Relaxed structures from a DFT study of these cases:
- N on O's site with added H near the interface of amorphous HfO2 on amorphous InGaZn4O7
- N on O's site near the interface of amorphous HfO2 on amorphous InGaZn4O7

They can include metastable forms and reference structures, such as a clean host or a free molecule. Learned potentials proposed many of the starting structures, and made any amorphous part.

A periodic cell (Ga11HHf40In11NO156Zn44, charge +2), relaxed in HSE06:
264
Lattice="11 0 0 0 11 0 0 0 26.5684" pbc="T T T"
O 4.439 8.643 0.024
O 10.972 7.153 0.532
O 2.989 6.495 0.588
In 1.492 2.571 0.843
O 6.792 9.002 0.883
O 9.734 9.526 0.89
Zn 0.14 10.855 1.028
Zn 7.35 7.133 1.093
O 1.921 10.048 1.198
O 6.178 5.574 1.295
Zn 2.89 8.421 1.3
Zn 5.89 1.836 1.444
O 5.182 0.012 1.47
O 1.318 4.531 1.452
In 7.994 10.539 1.557
Zn 4.407 6.009 1.926
O 10.866 1.624 2.006
Zn 3.329 0.103 2.103
O 7.806 1.465 2.246
Zn 10.168 7.92 2.19
O 2.614 1.885 2.468
Zn 5.554 9.208 2.454
O 5.348 3.283 2.58
O 8.872 4.137 2.684
Zn 6.893 4.391 2.704
O 4.236 7.864 2.75
Ga 9.29 2.38 2.754
O 8.421 7.249 2.781
Zn 1.46 5.199 3.227
O 3.442 5.489 3.61
O 7.05 9.976 3.565
Zn 0.969 1.857 3.726
O 0.087 6.508 3.671
In 3.71 3.235 3.753
O 10.265 9.165 3.937
O 3.955 10.564 3.96
In 9.017 5.699 4.135
Zn 5.747 0.212 4.407
O 1.707 3.55 4.431
Ga 3.699 7.175 4.443
Zn 8.187 8.644 4.401
O 9.931 1.87 4.486
O 7.057 4.865 4.63
O 2.191 8.342 4.602
Zn 10.102 10.936 4.726
Ga 0.397 7.933 4.802
O 1.265 0.315 5.105
O 4.975 2.071 5.05
Ga 2.725 10.045 5.169
Zn 6.323 3.362 5.511
O 5.043 7.425 5.644
O 8.239 7.178 5.676
O 9.981 4.923 5.87
Zn 0.97 4.62 5.952
Zn 9.513 3.025 6.098
Zn 6.479 6.143 6.071
O 8.89 10.446 6.15
O 5.993 10.853 6.388
O 2.212 5.978 6.473
O 0.021 7.905 6.59
Ga 1.158 1.309 6.687
Zn 4.637 1.291 6.792
O 7.727 2.405 6.775
Zn 5.334 8.987 6.765
O 5.344 4.518 6.923
O 3.327 9.581 6.871
Ga 7.651 0.497 6.984
O 0.387 2.929 6.956
In 9.426 6.522 7.33
Zn 10.133 9.531 7.365
O 2.823 1.149 7.456
Zn 3.657 5.229 7.503
Zn 1.841 7.485 7.682
O 0.16 0.197 7.769
O 7.629 5.478 8.027
In 6.581 3.615 8.433
O 6.318 8.306 8.362
O 5.23 1.996 8.536
Ga 2.635 10.406 8.47
O 7.66 0.217 8.8
Zn 0.599 3.846 8.75
O 10.653 5.551 8.77
O 9.362 8.363 8.77
O 3.489 6.829 8.909
O 1.482 8.992 8.892
O 2.568 4.075 8.963
Zn 3.294 2.291 9.227
Zn 4.609 8.31 9.443
Ga 0.235 0.864 9.49
Zn 5.736 0.499 9.646
In 6.722 6.395 9.629
O 4.189 10.209 9.598
In 7.663 9.297 9.814
O 2.031 0.691 9.869
O 10.664 2.528 9.86
O 5.342 4.835 10.084
In 10.892 8.889 10.288
O 7.364 3.064 10.44
Zn 8.254 1.309 10.493
In 3.292 5.438 10.465
Ga 10.228 5.873 10.503
O 10.104 10.835 10.461
O 8.387 6.051 10.934
O 6.046 7.925 10.856
O 4.049 2.002 11.08
O 0.459 7.093 11.126
O 6.882 10.976 11.182
Zn 5.553 3.278 11.351
O 8.88 8.813 11.501
In 3.334 10.919 11.512
Zn 8.398 4.199 11.697
O 10.4 4.499 11.749
Zn 10.72 2.561 11.816
O 1.611 9.756 11.982
O 2.297 4.536 12.106
O 3.674 6.811 12.13
Zn 2.015 7.886 12.193
Zn 9.303 10.551 12.278
O 9.051 1.546 12.439
Zn 2.738 2.613 12.406
Ga 5.149 7.851 12.526
Zn 8.229 7.347 12.572
O 4.703 9.641 12.551
O 1.016 1.766 13
Zn 6.352 10.725 13.044
Zn 0.58 5.38 13.066
O 5.19 3.792 13.225
O 6.453 6.906 13.446
O 3.835 0.849 13.542
O 8.161 4.003 13.626
Zn 3.497 5.054 13.617
Zn 0.984 10.803 13.648
O 1.353 7.06 13.827
O 9.494 6.634 13.899
O 10.122 9.934 13.948
Ga 8.314 2.199 14.065
Zn 6.446 4.97 14.05
O 7.234 9.389 14.225
Zn 10.711 8.065 14.336
O 2.923 3.149 14.394
Zn 3.934 10.099 14.422
N 6.69 1.227 14.481
O 10.915 4.197 14.634
Hf 4.729 2.22 14.832
O 4.45 8.179 14.762
O 2.077 9.64 14.872
Hf 1.115 2.632 14.988
Hf 9.256 5.197 15.311
O 9.377 1.464 15.425
O 3.1 5.708 15.434
Hf 8.693 10.255 15.403
Hf 2.555 7.647 15.459
Hf 6.497 7.804 15.502
O 1.024 0.796 15.619
O 7.263 5.855 15.633
O 7.03 0.642 15.798
O 5.113 3.847 16.068
O 0.622 7.998 16.197
O 8.432 8.311 16.166
O 8.208 3.707 16.275
O 4.442 0.951 16.378
O 10.166 9.959 16.705
O 1.86 3.284 16.803
Hf 1.221 10.182 16.805
O 5.851 9.199 16.912
O 5.405 6.63 17.028
O 9.812 5.962 17.08
Hf 3.406 4.665 17.159
O 2.884 8.81 17.183
Hf 8.857 2.108 17.379
Hf 6.645 4.758 17.409
H 2.993 0.931 17.461
Hf 10.081 7.944 17.502
Hf 5.82 0.147 17.583
O 2.201 0.708 17.999
Hf 4.5 8.015 18.149
O 7.844 0.373 18.205
O 10.48 0.989 18.209
O 10.273 3.484 18.17
O 2.979 6.299 18.281
O 7.354 3.009 18.442
Hf 0.967 2.37 18.507
O 4.927 4.331 18.517
O 0.366 9.373 18.685
O 7.72 5.941 18.758
O 8.766 8.712 18.891
O 4.771 9.995 18.917
O 5.257 1.572 19.236
O 2.373 3.881 19.159
Hf 9.586 5.189 19.225
O 0.204 6.753 19.19
Hf 9.491 10.602 19.447
O 5.637 7.529 19.807
Hf 4.211 3.335 20.113
Hf 1.835 5.745 20.059
Hf 7.691 7.726 20.265
Hf 7.213 2.193 20.39
Hf 1.167 8.924 20.44
Hf 4.45 0.057 20.548
O 9.014 1.27 20.506
O 0.733 2.063 20.487
O 8.664 3.811 20.503
O 2.755 7.622 20.607
O 2.464 10.434 20.577
O 0.007 4.69 20.718
O 9.043 6.482 20.932
O 10.913 10.459 21.018
O 5.901 3.562 21.133
O 3.429 1.739 21.183
O 3.549 5.026 21.179
O 8.419 9.606 21.201
O 6.32 0.523 21.296
Hf 10.085 2.8 21.516
Hf 4.739 7.466 21.663
Hf 1.649 0.824 21.886
O 4.777 9.532 21.867
O 0.012 8.049 22.017
O 6.771 8.052 22.115
O 1.414 5.979 22.294
Hf 10.235 5.939 22.484
O 7.817 2.559 22.588
O 5.787 5.97 22.6
Hf 6.696 10.086 22.665
Hf 9.973 9.911 22.834
O 10.847 1.225 22.884
O 1.739 3.22 22.898
Hf 6.576 4.164 23
O 1.612 9.782 22.988
Hf 2.923 4.68 23.117
O 10.316 3.983 23.163
O 3.596 7.363 23.331
O 8.302 5.538 23.44
Hf 1.565 7.75 23.449
O 8.36 10.952 23.495
O 4.633 3.564 23.622
O 8.892 8.328 23.746
O 2.369 1.021 23.821
Hf 7.162 7.156 24.083
O 5.781 0.662 24.158
O 10.971 6.776 24.442
O 6.138 8.961 24.443
Hf 0.546 2.493 24.49
Hf 7.771 1.532 24.621
Hf 4.096 1.946 24.845
O 2.455 5.729 24.796
O 10.81 9.74 24.752
O 7.224 3.605 24.941
Zn 9.173 4.172 24.888
O 9.564 2.141 25.063
Hf 1.881 10.466 25.078
O 5.65 6.144 25.2
O 2.163 8.431 25.263
Hf 3.947 7.166 25.413
O 2.426 2.971 25.57
Hf 9.884 8.16 25.643
O 3.735 0.083 25.717
O 0.016 4.151 25.705
O 8.216 7.079 25.89
O 0.83 0.961 26.036
Hf 5.609 10.22 26.016
Zn 5.953 4.436 26.249
O 7.346 0.384 26.251
O 5.164 2.634 26.353
Hf 1.118 5.685 26.384

A periodic cell (Ga11HHf40In11NO156Zn44, charge +2), relaxed in HSE06:
264
Lattice="11 0 0 0 11 0 0 0 26.5684" pbc="T T T"
O 4.438 8.646 0.032
O 10.968 7.149 0.537
O 2.987 6.495 0.595
In 1.48 2.573 0.842
O 6.794 8.996 0.88
O 9.728 9.521 0.896
Zn 0.13 10.853 1.022
Zn 7.343 7.125 1.085
O 1.916 10.046 1.183
O 6.173 5.565 1.292
Zn 2.883 8.418 1.302
Zn 5.893 1.832 1.43
O 5.183 0.009 1.466
O 1.319 4.53 1.457
In 7.989 10.535 1.557
Zn 4.403 5.999 1.923
O 10.856 1.618 2.008
Zn 3.328 0.103 2.081
Zn 10.159 7.916 2.188
O 7.796 1.456 2.257
Zn 5.548 9.203 2.443
O 2.609 1.877 2.459
O 5.346 3.272 2.576
O 8.867 4.129 2.675
Zn 6.888 4.381 2.696
O 4.235 7.856 2.745
Ga 9.282 2.373 2.755
O 8.414 7.237 2.776
Zn 1.458 5.193 3.228
O 3.438 5.476 3.606
O 7.043 9.967 3.565
Zn 0.964 1.844 3.713
In 3.705 3.223 3.743
O 0.079 6.496 3.671
O 10.253 9.155 3.939
O 3.952 10.558 3.942
In 9.014 5.685 4.125
Zn 5.742 0.211 4.396
O 1.702 3.534 4.423
Ga 3.692 7.164 4.431
Zn 8.174 8.623 4.383
O 9.917 1.861 4.488
O 7.055 4.852 4.624
O 2.182 8.332 4.579
Zn 10.083 10.928 4.721
Ga 0.391 7.924 4.795
O 4.97 2.064 5.047
O 1.256 0.304 5.084
Ga 2.717 10.037 5.14
Zn 6.317 3.354 5.504
O 5.035 7.408 5.633
O 8.237 7.166 5.668
Zn 0.96 4.602 5.936
O 9.973 4.907 5.862
Zn 9.5 3.012 6.097
Zn 6.477 6.135 6.057
O 8.887 10.447 6.162
O 5.984 10.849 6.383
O 2.198 5.956 6.46
O 0.021 7.894 6.584
Ga 1.158 1.303 6.662
Zn 5.327 8.98 6.735
Zn 4.634 1.287 6.792
O 7.715 2.39 6.788
O 3.315 9.572 6.841
O 0.378 2.915 6.946
O 5.345 4.503 6.923
Ga 7.637 0.483 6.99
In 9.43 6.509 7.313
O 2.818 1.145 7.436
Zn 10.133 9.516 7.352
Zn 3.659 5.229 7.482
O 0.182 0.171 7.749
Zn 1.826 7.453 7.687
O 7.646 5.443 8.008
O 6.319 8.282 8.312
In 6.574 3.593 8.431
Ga 2.619 10.39 8.427
O 5.211 1.984 8.556
Zn 0.608 3.853 8.727
O 7.63 0.2 8.813
O 10.683 5.569 8.753
O 9.358 8.353 8.761
O 3.494 6.796 8.859
O 1.484 8.973 8.896
O 2.569 4.061 8.982
Zn 3.28 2.272 9.232
Zn 4.604 8.279 9.389
Ga 0.229 0.86 9.461
O 4.19 10.185 9.546
In 6.737 6.369 9.59
Zn 5.731 0.477 9.651
O 2.028 0.674 9.839
O 10.678 2.53 9.825
In 7.653 9.275 9.789
O 5.354 4.816 10.092
In 10.876 8.901 10.28
O 7.363 3.068 10.441
O 10.084 10.846 10.43
Zn 8.227 1.314 10.5
In 3.304 5.423 10.46
Ga 10.251 5.886 10.487
O 6.094 7.924 10.789
O 8.406 6.051 10.906
O 4.017 1.964 11.118
O 0.445 7.12 11.138
O 6.849 0.014 11.233
Zn 5.548 3.254 11.364
In 3.33 10.869 11.442
O 8.856 8.83 11.488
Zn 8.433 4.203 11.67
O 10.448 4.51 11.721
Zn 10.758 2.571 11.77
O 3.646 6.879 11.952
O 1.579 9.798 11.98
O 2.369 4.523 12.169
Zn 2.033 7.927 12.175
Zn 9.247 10.587 12.238
O 9.085 1.594 12.416
Zn 2.729 2.584 12.437
Ga 5.154 7.803 12.411
Zn 8.227 7.335 12.537
O 4.593 9.533 12.476
O 1.01 1.77 12.999
Zn 0.658 5.38 13.045
Zn 6.196 10.827 13.077
O 5.239 3.768 13.257
O 6.433 6.917 13.403
O 4.321 0.739 13.569
O 8.225 4.092 13.607
Zn 0.959 10.79 13.651
Zn 3.501 4.841 13.761
O 1.371 7.088 13.808
O 9.451 6.702 13.92
O 10.07 9.946 13.902
Zn 6.489 4.997 14.03
Ga 8.499 2.31 14.074
Zn 10.732 8.079 14.286
O 7.041 9.444 14.263
O 2.946 2.931 14.433
Zn 3.934 10.001 14.369
O 10.994 4.35 14.634
N 6.974 1.322 14.663
O 4.406 8.109 14.811
O 2.096 9.591 14.844
Hf 4.854 2.222 14.89
Hf 0.975 2.601 15.021
Hf 9.283 5.251 15.322
Hf 8.623 10.169 15.329
O 9.765 1.933 15.391
O 3.033 5.648 15.454
Hf 2.521 7.6 15.484
Hf 6.405 7.802 15.498
O 1.092 0.724 15.557
O 7.246 5.903 15.622
O 7.373 0.804 16.018
O 5.102 3.91 16.075
O 8.397 8.325 16.121
O 0.579 8.041 16.185
O 8.184 3.805 16.302
O 4.588 1.016 16.451
O 10.109 10.025 16.641
O 1.795 3.254 16.798
Hf 1.207 10.166 16.783
O 5.857 9.226 16.938
O 9.816 6.025 17.121
O 5.389 6.656 17.051
Hf 3.364 4.619 17.193
O 2.85 8.81 17.201
Hf 8.835 2.15 17.334
Hf 6.621 4.799 17.411
H 2.951 0.95 17.495
Hf 10.027 8.013 17.492
Hf 5.854 0.153 17.691
O 2.148 0.707 17.995
O 10.407 1.031 18.219
O 10.257 3.526 18.173
Hf 4.473 8.03 18.169
O 2.951 6.284 18.258
O 7.342 3.047 18.426
O 7.775 0.489 18.477
Hf 0.919 2.382 18.529
O 4.905 4.319 18.531
O 0.294 9.437 18.652
O 7.706 5.975 18.78
O 8.709 8.759 18.875
O 4.754 9.992 18.948
O 2.366 3.865 19.155
Hf 9.562 5.198 19.245
O 5.22 1.562 19.264
O 0.263 6.88 19.277
Hf 9.467 10.635 19.5
O 5.626 7.536 19.811
Hf 4.216 3.309 20.131
Hf 1.845 5.741 20.074
Hf 7.234 2.142 20.342
Hf 7.677 7.733 20.266
Hf 1.115 8.85 20.377
O 0.715 2.052 20.506
O 8.665 3.792 20.486
Hf 4.416 0.036 20.588
O 9.035 1.249 20.635
O 2.771 7.618 20.585
O 2.44 10.377 20.573
O 0.005 4.712 20.709
O 9.044 6.496 20.933
O 10.925 10.424 21.03
O 5.92 3.512 21.124
O 3.398 1.714 21.2
O 3.557 5.022 21.176
O 8.426 9.596 21.221
O 6.307 0.506 21.301
Hf 10.077 2.802 21.549
Hf 4.734 7.46 21.668
Hf 1.625 0.769 21.883
O 4.759 9.523 21.902
O 0.014 8.05 22.03
O 6.762 8.052 22.117
O 1.424 5.989 22.294
Hf 10.238 5.956 22.493
O 7.842 2.558 22.607
O 5.786 5.957 22.591
Hf 6.688 10.089 22.68
Hf 9.967 9.904 22.847
O 10.849 1.218 22.899
O 1.745 3.253 22.922
Hf 6.587 4.147 22.985
O 1.617 9.789 23.03
Hf 2.941 4.697 23.126
O 10.325 4.001 23.176
O 3.594 7.35 23.336
O 8.301 5.536 23.427
Hf 1.57 7.759 23.456
O 8.356 10.938 23.515
O 4.642 3.555 23.614
O 8.896 8.31 23.746
O 2.352 1.029 23.825
Hf 7.158 7.144 24.079
O 5.785 0.648 24.157
O 10.977 6.773 24.449
Hf 0.564 2.492 24.49
O 6.139 8.948 24.452
Hf 7.779 1.536 24.623
Hf 4.09 1.944 24.837
O 2.461 5.726 24.81
O 10.8 9.735 24.768
O 7.228 3.61 24.94
Zn 9.179 4.168 24.893
O 9.57 2.142 25.066
Hf 1.879 10.465 25.093
O 5.645 6.142 25.199
O 2.163 8.425 25.275
Hf 3.947 7.168 25.422
O 2.437 2.965 25.582
Hf 9.88 8.15 25.647
O 3.737 0.081 25.712
O 0.024 4.143 25.718
O 8.214 7.062 25.888
O 0.827 0.964 26.044
Hf 5.612 10.22 26.012
Zn 5.951 4.432 26.239
O 7.342 0.39 26.258
O 5.169 2.628 26.342
Hf 1.119 5.684 26.387

A periodic cell (Ga11HHf40In11NO156Zn44, charge +1, net moment 1 μB), relaxed in HSE06:
264
Lattice="11 0 0 0 11 0 0 0 26.5684" pbc="T T T"
O 4.399 8.612 0.076
O 10.948 7.121 0.542
O 2.951 6.476 0.619
In 1.501 2.523 0.841
O 6.778 8.979 0.89
O 9.72 9.507 0.88
Zn 0.161 10.803 1.046
Zn 7.34 7.111 1.101
O 6.168 5.554 1.31
Zn 5.895 1.8 1.424
Zn 2.861 8.387 1.363
O 1.307 4.484 1.454
O 1.869 9.98 1.463
O 5.162 10.983 1.502
In 7.987 10.521 1.55
Zn 4.408 6.019 1.935
O 10.88 1.598 2.006
Zn 3.323 0.07 2.165
Zn 10.176 7.925 2.183
O 7.822 1.441 2.269
O 2.634 1.876 2.472
Zn 5.552 9.18 2.473
O 5.394 3.24 2.592
Ga 9.309 2.364 2.745
O 8.894 4.122 2.679
Zn 6.916 4.373 2.695
O 8.432 7.241 2.777
O 4.246 7.835 2.803
Zn 1.478 5.18 3.209
O 3.457 5.459 3.613
O 7.06 9.962 3.563
Zn 0.989 1.855 3.717
In 3.737 3.226 3.739
O 0.114 6.5 3.664
O 10.275 9.159 3.923
O 3.989 10.566 4.012
In 9.043 5.695 4.117
Zn 5.784 0.221 4.396
O 1.734 3.541 4.432
Zn 8.211 8.648 4.393
O 9.964 1.872 4.482
Ga 3.691 7.128 4.496
O 7.087 4.876 4.617
O 2.207 8.338 4.612
Zn 10.141 10.935 4.708
Ga 0.414 7.936 4.782
O 5.01 2.076 5.042
O 1.284 0.306 5.1
Ga 2.741 10.033 5.183
Zn 6.357 3.368 5.489
O 8.269 7.186 5.666
O 5.057 7.41 5.674
Zn 1.021 4.654 5.931
O 10.024 4.941 5.855
Zn 9.557 3.043 6.082
Zn 6.516 6.147 6.067
O 8.918 10.445 6.121
O 2.291 6.03 6.398
O 6.021 10.856 6.387
O 0.059 7.926 6.578
Ga 1.191 1.326 6.665
O 7.764 2.425 6.742
Zn 4.67 1.304 6.774
Zn 5.36 8.991 6.761
Ga 7.689 0.517 6.947
O 0.437 2.955 6.934
O 5.372 4.526 6.899
O 3.324 9.537 6.891
In 9.458 6.545 7.309
O 2.857 1.141 7.43
Zn 10.166 9.554 7.352
Zn 3.697 5.267 7.486
Zn 1.935 7.575 7.611
O 0.177 0.231 7.747
O 7.647 5.517 8.01
In 6.604 3.653 8.416
O 6.349 8.335 8.368
O 5.261 2.022 8.508
Ga 2.667 10.436 8.477
Zn 0.65 3.875 8.721
O 10.682 5.565 8.731
O 7.722 0.255 8.755
O 9.394 8.381 8.755
O 2.615 4.116 8.92
O 3.521 6.874 8.89
O 1.506 9.029 8.882
Zn 3.334 2.329 9.207
Ga 0.271 0.896 9.467
Zn 4.639 8.352 9.465
Zn 5.777 0.516 9.589
In 6.737 6.45 9.616
O 4.216 10.248 9.598
O 10.72 2.567 9.831
In 7.711 9.331 9.803
O 2.068 0.744 9.854
O 5.368 4.882 10.047
In 10.924 8.912 10.272
Zn 8.281 1.337 10.45
O 7.385 3.101 10.409
In 3.322 5.482 10.446
O 10.145 10.852 10.42
Ga 10.256 5.907 10.454
O 8.418 6.103 10.896
O 6.059 7.978 10.871
O 4.082 2.075 11.055
O 0.496 7.109 11.097
O 6.927 10.959 11.089
Zn 5.582 3.335 11.34
O 8.931 8.85 11.5
In 3.373 10.99 11.525
Zn 8.431 4.244 11.642
O 10.424 4.547 11.709
Zn 10.781 2.621 11.784
O 1.643 9.8 11.934
O 2.301 4.607 12.066
O 3.723 6.875 12.122
Zn 2.072 7.944 12.131
O 9.117 1.593 12.322
Zn 9.406 10.597 12.26
Zn 2.748 2.677 12.387
Zn 8.278 7.376 12.555
Ga 5.172 7.955 12.572
O 4.721 9.749 12.601
O 1.013 1.833 13.037
Zn 0.543 5.525 13.019
Zn 6.392 10.778 12.951
O 5.178 3.946 13.173
O 6.508 6.995 13.44
O 3.641 0.96 13.499
O 8.219 4.078 13.576
Zn 3.508 5.181 13.583
Zn 1.082 10.826 13.594
O 1.387 7.18 13.767
N 6.573 1.53 13.88
Ga 8.326 2.244 13.918
O 9.54 6.662 13.887
O 10.192 9.996 13.925
Zn 6.499 5.045 13.978
O 7.172 9.51 14.273
O 2.961 3.296 14.361
Zn 10.721 8.127 14.358
O 10.971 4.329 14.615
Zn 4.049 10.285 14.611
Hf 4.751 2.273 14.728
O 4.482 8.249 14.739
Hf 1.174 2.829 14.958
O 2.122 9.827 14.962
O 9.367 1.492 15.261
Hf 9.246 5.234 15.329
O 3.092 5.795 15.442
Hf 2.561 7.738 15.41
Hf 8.694 10.24 15.421
H 10.749 0.995 15.503
Hf 6.485 7.826 15.531
O 7.252 5.872 15.617
O 0.742 0.962 15.677
O 4.733 0.718 16.039
O 5.079 3.796 16.067
O 8.445 8.309 16.15
O 8.187 3.711 16.238
O 0.636 7.929 16.17
O 7.486 0.481 16.481
O 10.237 9.965 16.665
O 1.867 3.325 16.787
Hf 1.294 10.223 16.936
O 5.364 6.585 17.009
O 5.87 9.124 17.003
O 9.787 5.989 17.088
Hf 3.391 4.696 17.153
O 2.894 8.787 17.187
Hf 8.677 2.041 17.321
Hf 6.606 4.735 17.394
Hf 10.117 7.967 17.514
Hf 5.824 0.097 17.662
O 1.957 0.707 18.025
O 10.238 3.489 18.081
Hf 4.478 7.955 18.184
O 10.18 1.009 18.295
O 2.97 6.28 18.346
O 7.243 2.959 18.391
Hf 0.907 2.312 18.493
O 4.888 4.322 18.512
O 7.694 5.875 18.742
O 0.413 9.303 18.665
O 7.55 0.431 18.923
O 8.764 8.695 18.924
O 4.735 9.908 18.971
O 5.088 1.515 19.197
O 2.313 3.837 19.17
Hf 9.571 5.117 19.187
O 0.181 6.72 19.212
Hf 9.342 10.627 19.595
O 5.612 7.442 19.83
Hf 4.178 3.263 20.083
Hf 1.801 5.685 20.084
Hf 7.657 7.681 20.274
Hf 7.21 2.049 20.369
O 8.653 3.67 20.425
O 0.647 2.016 20.49
Hf 1.113 8.863 20.456
Hf 4.374 0.013 20.562
O 2.405 10.382 20.591
O 10.946 4.667 20.743
O 2.704 7.573 20.663
O 8.987 1.161 20.849
O 8.975 6.412 20.938
O 5.873 3.458 21.112
O 10.864 10.387 21.051
O 3.353 1.708 21.185
O 3.505 4.962 21.203
O 8.337 9.544 21.271
O 6.183 0.525 21.402
Hf 10.045 2.766 21.562
Hf 4.688 7.407 21.68
Hf 1.594 0.793 21.869
O 4.723 9.467 21.879
O 10.955 7.987 22.044
O 6.716 7.99 22.139
O 1.372 5.922 22.322
Hf 10.186 5.907 22.483
O 5.724 5.91 22.63
O 7.779 2.537 22.659
Hf 6.617 10.035 22.69
O 1.663 3.172 22.906
Hf 9.901 9.882 22.861
O 10.833 1.163 22.952
Hf 6.503 4.095 22.988
O 1.583 9.721 22.984
Hf 2.871 4.617 23.131
O 10.266 3.955 23.204
O 8.251 5.5 23.441
O 3.56 7.33 23.359
Hf 1.528 7.697 23.458
O 8.286 10.897 23.548
O 4.58 3.497 23.627
O 2.404 0.968 23.779
O 8.844 8.282 23.773
Hf 7.11 7.1 24.095
O 5.716 0.62 24.224
Hf 0.486 2.471 24.516
O 10.94 6.734 24.469
O 6.079 8.918 24.473
Hf 7.729 1.514 24.631
O 2.427 5.691 24.818
O 10.772 9.695 24.751
Hf 4.061 1.884 24.858
Zn 9.107 4.155 24.903
O 7.158 3.582 24.966
Hf 1.84 10.434 24.995
O 9.513 2.111 25.11
O 5.6 6.124 25.236
O 2.13 8.416 25.273
Hf 3.903 7.151 25.439
O 2.369 2.934 25.551
Hf 9.848 8.114 25.647
O 10.958 4.126 25.732
O 3.66 0.034 25.765
O 8.188 7.019 25.901
O 0.82 0.897 26.036
Hf 5.559 10.191 26.045
O 7.277 0.392 26.294
Zn 5.898 4.41 26.265
O 5.085 2.619 26.384
Hf 1.081 5.647 26.391
